Relaxed structures from a DFT study of these cases:
- bis(cyclopentadienyl)dimethylhafnium adsorbed on a full inhibitor layer of acetic acid (bound by AcOH + OH* → C2H3O2* + H2O; 6.7 per nm²) on amorphous HfO2 with 6.7 OH per nm²
- the reaction [C2H3O2]* + HfCp2Me2 → Me* + [C2H3O2]Hf(C5H5)2Me* (HfCp2Me2 = bis(cyclopentadienyl)dimethylhafnium) at a full inhibitor layer of acetic acid (bound by AcOH + OH* → C2H3O2* + H2O; 6.7 per nm²) on amorphous HfO2 with 6.7 OH per nm²
- bis(cyclopentadienyl)dimethylhafnium adsorbed on a full inhibitor layer of acetic acid (bound by AcOH + OH* → C2H3O2* + H2O; 6.7 per nm²), less one molecule per cell, on amorphous HfO2 with 6.7 OH per nm²
- the reaction O-H* + HfCp2Me2 → O-Hf(C5H5)2Me* + CH4 (HfCp2Me2 = bis(cyclopentadienyl)dimethylhafnium) at a full inhibitor layer of acetic acid (bound by AcOH + OH* → C2H3O2* + H2O; 6.7 per nm²), less one molecule per cell, on amorphous HfO2 with 6.7 OH per nm²
- the reaction [C2H3O2]* + HfCp2Me2 → Me* + [C2H3O2]Hf(C5H5)2Me* (HfCp2Me2 = bis(cyclopentadienyl)dimethylhafnium) at a full inhibitor layer of acetic acid (bound by AcOH + OH* → C2H3O2* + H2O; 6.7 per nm²), less one molecule per cell, on amorphous HfO2 with 6.7 OH per nm²
- the reaction O-H* + HfCp2Me2 → O-Hf(C5H5)Me2* + CpH (HfCp2Me2 = bis(cyclopentadienyl)dimethylhafnium) at a full inhibitor layer of acetic acid (bound by AcOH + OH* → C2H3O2* + H2O; 6.7 per nm²), less one molecule per cell, on amorphous HfO2 with 6.7 OH per nm²

They can include metastable forms and reference structures, such as a clean host or a free molecule. Learned potentials proposed many of the starting structures, and made any amorphous part.

A slab (C26H44Hf29O70), relaxed in r2SCAN+rVV10 with the first 49 atoms held:
169
Lattice="11.0452 0 0 -0.3012 10.8186 0 0 0 32.5" pbc="T T F"
H 3.936 6.808 6
O 4.147 7.473 6.655
H 0.503 1.544 7.021
H 2.618 3.776 7.005
O 1.034 0.885 7.479
O 1.971 3.436 7.627
H 6.892 8.544 7.691
O 1.544 9.102 7.869
O 9.528 8.735 8.066
Hf 3.057 7.979 8.209
H 4.377 10.627 8.22
O 2.018 6.307 8.3
O 4.565 9.685 8.312
O 6.901 8.257 8.61
Hf -0.088 9.996 8.559
O 10.165 4.413 8.75
Hf 2.333 1.742 8.914
O 4.261 1.958 8.916
Hf 1.026 4.792 8.981
H 6.879 6.044 8.958
O 9.872 0.572 9.287
O 6.962 5.309 9.578
O 7.571 2.533 9.751
Hf 8.725 8.243 9.782
O 1.72 0.124 9.932
Hf 5.617 9.168 10.042
O 1.548 3.061 10.13
Hf 8.717 4.309 10.109
O 3.958 7.954 10.117
Hf 5.618 2.347 10.356
O 9.403 6.454 10.389
O 10.53 9.066 10.431
O 5.564 0.263 10.567
Hf 8.797 1.012 10.78
O 7.66 9.826 10.836
O 0.983 5.385 10.872
O 5.046 4.194 10.951
O 6.887 7.56 10.973
O 9.74 2.813 11.216
Hf 6.206 5.764 11.69
O 1.466 8.172 11.661
Hf 0.733 10.249 11.7
Hf -0.152 6.857 11.828
Hf 0.517 3.438 11.92
O 7.726 4.499 11.956
O 4.279 2.079 12.061
O 6.846 1.814 12.203
Hf 3.387 7.977 12.179
O 5.192 9.052 12.168
O 9.982 0.183 12.22
O 1.008 1.485 12.306
O 4.183 6.106 12.336
O 10.284 5.026 12.554
O 2.816 10.169 12.576
Hf 5.185 0.295 12.673
Hf 4.001 4.008 12.673
O 9.398 8.098 12.776
Hf 7.396 8.688 12.774
O 2.118 3.856 13.243
O 6.766 6.832 13.474
O 6.679 10.465 13.503
Hf 7.42 3.106 13.642
O 5.634 4.115 13.713
O 0.419 9.894 13.679
Hf 10.78 1.079 13.941
O 0.419 6.849 13.916
O 8.812 1.71 14.209
O -0.064 3.126 14.195
O 3.015 8.048 14.224
Hf 10.186 5.092 14.523
O 4.333 0.287 14.629
Hf 2.195 10.09 14.647
O 8.225 4.633 14.802
Hf 10.132 8.593 14.844
O 7.95 8.769 14.849
O 1.622 1.2 15.005
H 5.717 4.734 15.125
Hf 7.97 0.111 15.196
O 6.509 1.849 15.177
Hf 1.85 3.333 15.264
O 9.666 10.563 15.286
O 3.141 5.131 15.359
Hf 7.371 6.623 15.413
O 9.391 6.742 15.37
Hf 1.868 6.799 15.417
O 0.707 5.028 15.76
O 1.074 8.727 15.756
O 5.894 5.176 16.017
O 3.797 2.88 16.101
O 5.701 7.904 16.101
Hf 4.97 1.305 16.227
O 5.875 10.111 16.25
C 5.658 8.949 16.768
O 3.243 0.006 17.12
O 9.68 8.625 17.072
O 8.272 0.802 17.223
Hf 4.23 4.816 17.159
H 0.594 0.363 17.322
O 1.041 2.877 17.251
O 3.205 6.869 17.298
O 7.905 7.296 17.405
H 0.639 9.51 17.593
O 1.057 7.014 17.654
C 8.935 7.935 17.799
O 6.235 1.303 17.977
C 1.142 3.882 18.025
C 0.762 10.501 18.038
C 7.497 1.242 18.111
O 2.223 4.522 18.145
H 10.54 5.14 18.129
C 2.199 7.01 18.123
C 2.199 10.8 18.149
C 5.385 8.933 18.239
H 4.623 9.669 18.493
O 5.353 5.854 18.608
H 5.121 7.934 18.566
H 6.31 9.253 18.73
C -0.072 4.356 18.757
H 3.988 2.377 18.876
C 4.541 3.322 18.88
H 10.234 3.569 18.87
O 7.328 4.872 19.037
H 0.266 10.541 19.004
H 5.568 3.128 19.177
O 3.017 0.162 19.314
C 6.397 5.602 19.345
C 9.242 7.871 19.273
H 9.157 1.471 19.424
C 8.105 1.745 19.381
H 7.998 2.836 19.388
H 10.291 8.103 19.442
H 0.555 1.824 19.585
C 2.483 7.219 19.567
H 4.097 3.942 19.67
H 0.18 4.804 19.717
H 8.991 6.883 19.657
H 2.738 8.272 19.714
H 8.625 8.606 19.799
H 3.346 6.624 19.867
H 5.587 0.656 20.041
H 1.605 6.988 20.165
H 7.574 1.365 20.253
H 2.394 3.519 20.528
H 6.391 7.396 20.521
C 0.86 1.906 20.616
C 6.369 6.316 20.683
C 5.277 0.492 21.062
C 1.838 2.804 21.115
H 5.437 6.085 21.205
H 4.708 9.105 21.171
H 0.713 9.194 21.237
Hf 2.812 0.538 21.34
H 7.219 6.026 21.297
H 10.698 0.343 21.636
C 4.642 10.073 21.647
C 0.389 1.129 21.692
H 5.098 2.573 21.808
H 2.203 8.562 21.945
C 1.528 9.42 21.936
C 4.973 1.516 21.988
C 1.955 2.585 22.505
C 1.077 1.537 22.861
H 1.071 9.479 22.929
C 4.152 10.324 22.954
C 4.48 0.897 23.17
H 2.616 3.117 23.171
H 3.802 9.581 23.653
H 0.95 1.119 23.848
H 4.173 1.4 24.074

A slab (C26H44Hf29O70), relaxed in r2SCAN+rVV10 with the first 49 atoms held:
169
Lattice="11.0452 0 0 -0.3012 10.8186 0 0 0 32.5" pbc="T T F"
H 3.936 6.808 6
O 4.147 7.473 6.655
H 0.503 1.544 7.021
H 2.618 3.776 7.005
O 1.034 0.885 7.479
O 1.971 3.436 7.627
H 6.892 8.544 7.691
O 1.544 9.102 7.869
O 9.528 8.735 8.066
Hf 3.057 7.979 8.209
H 4.377 10.627 8.22
O 2.018 6.307 8.3
O 4.565 9.685 8.312
O 6.901 8.257 8.61
Hf -0.088 9.996 8.559
O 10.165 4.413 8.75
Hf 2.333 1.742 8.914
O 4.261 1.958 8.916
Hf 1.026 4.792 8.981
H 6.879 6.044 8.958
O 9.872 0.572 9.287
O 6.962 5.309 9.578
O 7.571 2.533 9.751
Hf 8.725 8.243 9.782
O 1.72 0.124 9.932
Hf 5.617 9.168 10.042
O 1.548 3.061 10.13
Hf 8.717 4.309 10.109
O 3.958 7.954 10.117
Hf 5.618 2.347 10.356
O 9.403 6.454 10.389
O 10.53 9.066 10.431
O 5.564 0.263 10.567
Hf 8.797 1.012 10.78
O 7.66 9.826 10.836
O 0.983 5.385 10.872
O 5.046 4.194 10.951
O 6.887 7.56 10.973
O 9.74 2.813 11.216
Hf 6.206 5.764 11.69
O 1.466 8.172 11.661
Hf 0.733 10.249 11.7
Hf -0.152 6.857 11.828
Hf 0.517 3.438 11.92
O 7.726 4.499 11.956
O 4.279 2.079 12.061
O 6.846 1.814 12.203
Hf 3.387 7.977 12.179
O 5.192 9.052 12.168
O 9.983 0.184 12.22
O 1.007 1.486 12.307
O 4.183 6.107 12.336
O 10.284 5.025 12.554
O 2.816 10.168 12.577
Hf 5.187 0.296 12.672
Hf 4.001 4.008 12.672
O 9.398 8.099 12.777
Hf 7.396 8.687 12.775
O 2.117 3.856 13.246
O 6.764 6.831 13.474
O 6.68 10.464 13.503
Hf 7.418 3.107 13.642
O 5.632 4.114 13.713
O 0.419 9.895 13.679
Hf 10.781 1.08 13.943
O 0.418 6.848 13.915
O 8.812 1.712 14.209
O -0.064 3.126 14.199
O 3.015 8.048 14.225
Hf 10.185 5.091 14.523
O 4.333 0.286 14.627
Hf 2.195 10.089 14.647
O 8.223 4.635 14.803
Hf 10.131 8.592 14.844
O 7.949 8.767 14.85
O 1.623 1.201 15.006
H 5.717 4.732 15.138
Hf 7.971 0.113 15.195
O 6.507 1.85 15.174
Hf 1.851 3.334 15.267
O 9.666 10.563 15.287
O 3.141 5.129 15.364
Hf 7.371 6.623 15.413
O 9.392 6.742 15.373
Hf 1.866 6.798 15.416
O 0.707 5.03 15.76
O 1.072 8.724 15.756
O 5.894 5.175 16.026
O 3.796 2.88 16.116
O 5.698 7.907 16.104
Hf 4.969 1.305 16.224
O 5.878 10.114 16.254
C 5.656 8.952 16.77
O 9.675 8.627 17.075
O 2.942 10.817 17.114
O 8.268 0.813 17.22
Hf 4.225 4.82 17.17
H 0.594 0.348 17.32
O 1.034 2.879 17.251
O 3.197 6.87 17.301
O 7.903 7.294 17.406
H 0.647 9.497 17.592
O 1.05 7.019 17.658
C 8.929 7.938 17.802
O 6.232 1.316 17.975
C 1.132 3.886 18.023
C 0.765 10.49 18.037
C 7.494 1.252 18.108
O 2.213 4.525 18.145
H 10.552 5.171 18.138
C 2.191 7.012 18.126
C 2.202 10.792 18.144
C 5.384 8.938 18.241
H 4.658 9.705 18.505
O 5.346 5.863 18.616
H 5.082 7.947 18.563
H 6.327 9.211 18.728
H 10.208 3.586 18.834
C -0.084 4.363 18.751
H 3.968 2.393 18.888
C 4.526 3.334 18.898
H 0.27 10.529 19.003
O 7.318 4.89 19.079
H 5.554 3.134 19.187
O 3.022 0.16 19.307
C 9.227 7.882 19.278
H 9.165 1.524 19.399
C 8.101 1.746 19.383
H 7.939 2.829 19.434
C 6.381 5.619 19.368
H 0.57 1.828 19.544
H 10.277 8.11 19.45
C 2.478 7.222 19.57
H 4.09 3.953 19.693
H 0.163 4.781 19.726
H 8.968 6.898 19.668
H 2.757 8.27 19.711
H 8.612 8.626 19.794
H 3.327 6.61 19.872
H 5.575 0.745 20.052
H 7.608 1.302 20.248
H 1.594 7.013 20.167
H 2.372 3.527 20.544
H 6.352 7.424 20.53
C 0.851 1.902 20.582
C 6.333 6.345 20.701
C 5.266 0.555 21.069
C 1.811 2.8 21.111
H 4.746 9.161 21.135
H 5.395 6.113 21.213
H 0.721 9.185 21.248
Hf 2.801 0.543 21.331
H 7.178 6.065 21.328
H 10.682 0.314 21.556
C 0.364 1.107 21.637
C 4.657 10.117 21.63
H 5.036 2.617 21.854
H 2.227 8.568 21.938
C 1.542 9.418 21.938
C 4.935 1.553 22.013
C 1.9 2.566 22.501
C 1.023 1.507 22.826
H 1.098 9.474 22.937
C 4.156 10.332 22.938
C 4.448 0.901 23.179
H 2.541 3.096 23.189
H 3.819 9.568 23.621
H 0.879 1.075 23.805
H 4.12 1.38 24.089
